Relaxed crystal structures

AgAl3As2S2 (P-4m2), relaxed in r2SCAN:
{"group": "P-4m2", "cell": {"a": 3.912, "c": 11.555}, "sites": [["Ag", "1a", 0, 0, 0], ["S", "2g", 0, 0.5, 0.143], ["Al", "2f", 0.5, 0.5, 0.2503], ["As", "2g", 0, 0.5, 0.6255], ["Al", "1d", 0, 0, 0.5]]}

AgAl3As2S2 (Pmc21), relaxed in r2SCAN:
{"group": "Pmc2_1", "cell": {"a": 3.895, "b": 13.873, "c": 6.549}, "sites": [["Ag", "2b", 0.5, 0.0865, 0.5], ["Al", "2a", 0, 0.17, -0.0187], ["Al", "2a", 0, 0.3304, 0.4412], ["Al", "2b", 0.5, 0.4157, -0.0567], ["S", "2b", 0.5, 0.0915, 0.8858], ["S", "2a", 0, 0.1769, 0.3265], ["As", "2a", 0, 0.3282, 0.8177], ["As", "2b", 0.5, 0.4179, 0.3182]]}

AgAl3P2S2 (Pmc21), relaxed in r2SCAN:
{"group": "Pmc2_1", "cell": {"a": 3.808, "b": 13.761, "c": 6.397}, "sites": [["Ag", "2b", 0.5, 0.0827, 0.5], ["Al", "2a", 0, 0.1779, -0.0106], ["Al", "2a", 0, 0.3378, 0.4623], ["Al", "2b", 0.5, 0.4173, -0.0364], ["S", "2b", 0.5, 0.0958, 0.8937], ["S", "2a", 0, 0.1839, 0.3412], ["P", "2a", 0, 0.334, 0.8364], ["P", "2b", 0.5, 0.4209, 0.337]]}

AgAl3AsPS2 (Pmc21), relaxed in r2SCAN:
{"group": "Pmc2_1", "cell": {"a": 3.854, "b": 13.809, "c": 6.471}, "sites": [["Ag", "2b", 0.5, 0.0834, 0.5], ["Al", "2a", 0, 0.1749, -0.0146], ["Al", "2a", 0, 0.3319, 0.4594], ["Al", "2b", 0.5, 0.4125, -0.0509], ["S", "2b", 0.5, 0.0948, 0.8897], ["S", "2a", 0, 0.1793, 0.3344], ["P", "2a", 0, 0.3294, 0.8287], ["As", "2b", 0.5, 0.4195, 0.3287]]}

AgAl2AsS2 (Cmc21), relaxed in r2SCAN:
{"group": "Cmc2_1", "cell": {"a": 3.842, "b": 20.904, "c": 6.532}, "sites": [["Ag", "4a", 0, 0.5573, 0.5], ["Al", "4a", 0, 0.1139, -0.0178], ["Al", "4a", 0, 0.2212, 0.4423], ["S", "4a", 0, 0.5607, 0.8865], ["S", "4a", 0, 0.1194, 0.3275], ["As", "4a", 0, 0.219, 0.8194]]}

AgGaAl2P2S2 (Pmc21), relaxed in r2SCAN:
{"group": "Pmc2_1", "cell": {"a": 3.805, "b": 13.741, "c": 6.392}, "sites": [["Ag", "2b", 0.5, 0.0822, 0.5], ["Al", "2a", 0, 0.1785, -0.0091], ["Al", "2a", 0, 0.3384, 0.4642], ["Ga", "2b", 0.5, 0.4178, -0.0341], ["S", "2b", 0.5, 0.0965, 0.8942], ["S", "2a", 0, 0.1844, 0.3427], ["P", "2a", 0, 0.3347, 0.8383], ["P", "2b", 0.5, 0.421, 0.3386]]}

Ag2Al4AsPS4 (Pmc21), relaxed in r2SCAN:
{"group": "Pmc2_1", "cell": {"a": 3.813, "b": 20.854, "c": 6.474}, "sites": [["Ag", "2b", 0.5, 0.2229, 0.502], ["Ag", "2b", 0.5, 0.1116, 0], ["Al", "2a", 0, 0.051, 0.4839], ["Al", "2a", 0, 0.2837, -0.0126], ["Al", "2a", 0, 0.3884, 0.4612], ["Al", "2b", 0.5, 0.4416, -0.0489], ["S", "2a", 0, 0.046, 0.8335], ["S", "2b", 0.5, 0.1053, 0.3906], ["S", "2b", 0.5, 0.2296, 0.8915], ["S", "2a", 0, 0.2876, 0.3358], ["P", "2a", 0, 0.3859, 0.8299], ["As", "2b", 0.5, 0.4472, 0.33]]}

Ag2Al6AsP3S4 (Pm), relaxed in r2SCAN:
{"group": "Pm", "cell": {"a": 6.435, "b": 3.83, "c": 13.788, "beta": 90.18}, "sites": [["Ag", "1b", 0.5, 0.5, 0.0862], ["Al", "1a", 0.9887, 0, 0.1752], ["Al", "1a", 0.4489, 0, 0.3405], ["Al", "1b", 0.9626, 0.5, 0.424], ["S", "1b", 0.8926, 0.5, 0.0942], ["S", "1a", 0.3378, 0, 0.185], ["As", "1a", 0.8305, 0, 0.3353], ["P", "1b", 0.3325, 0.5, 0.4249], ["Ag", "1b", 0.0047, 0.5, 0.9168], ["Al", "1a", 0.4896, 0, 0.8247], ["Al", "1a", 0.9611, 0, 0.6663], ["Al", "1b", 0.462, 0.5, 0.5863], ["S", "1b", 0.3955, 0.5, 0.9063], ["S", "1a", 0.84, 0, 0.8195], ["P", "1a", 0.3346, 0, 0.6689], ["P", "1b", 0.8343, 0.5, 0.5846]]}

Ag2Al6AsP3S4 (P2/m), relaxed in r2SCAN:
{"group": "P2/m", "cell": {"a": 6.43, "b": 3.835, "c": 27.788, "beta": 89.76}, "sites": [["Ag", "2n", 0.8151, 0.5, 0.0465], ["Al", "2m", 0.3041, 0, 0.0875], ["Al", "2m", 0.7634, 0, 0.1708], ["Al", "2n", 0.2753, 0.5, 0.2115], ["S", "2n", 0.2151, 0.5, 0.0469], ["S", "2m", 0.6532, 0, 0.0938], ["As", "2m", 0.1451, 0, 0.1674], ["P", "2n", 0.6453, 0.5, 0.2123], ["Ag", "2n", 0.2933, 0.5, 0.4574], ["Al", "2m", 0.7948, 0, 0.4106], ["Al", "2m", 0.2707, 0, 0.3318], ["Al", "2n", 0.7723, 0.5, 0.2923], ["S", "2n", 0.699, 0.5, 0.4504], ["S", "2m", 0.1459, 0, 0.4079], ["P", "2m", 0.6439, 0, 0.3331], ["P", "2n", 0.1449, 0.5, 0.2913]]}

Ag2Al6AsP3S4 (Pmc21), relaxed in r2SCAN:
{"group": "Pmc2_1", "cell": {"a": 7.661, "b": 13.788, "c": 6.435}, "sites": [["Ag", "4c", 0.2508, 0.0845, 0.5], ["Al", "2a", 0, 0.1735, -0.0125], ["Al", "2b", 0.5, 0.1771, -0.0134], ["Al", "2a", 0, 0.3378, 0.4472], ["Al", "2b", 0.5, 0.3364, 0.4587], ["Al", "4c", 0.2556, 0.4188, -0.0397], ["S", "4c", 0.2515, 0.094, 0.8918], ["S", "2a", 0, 0.1825, 0.3367], ["S", "2b", 0.5, 0.1831, 0.3369], ["As", "2a", 0, 0.3336, 0.8296], ["P", "2b", 0.5, 0.333, 0.8315], ["P", "4c", 0.2529, 0.4202, 0.3313]]}
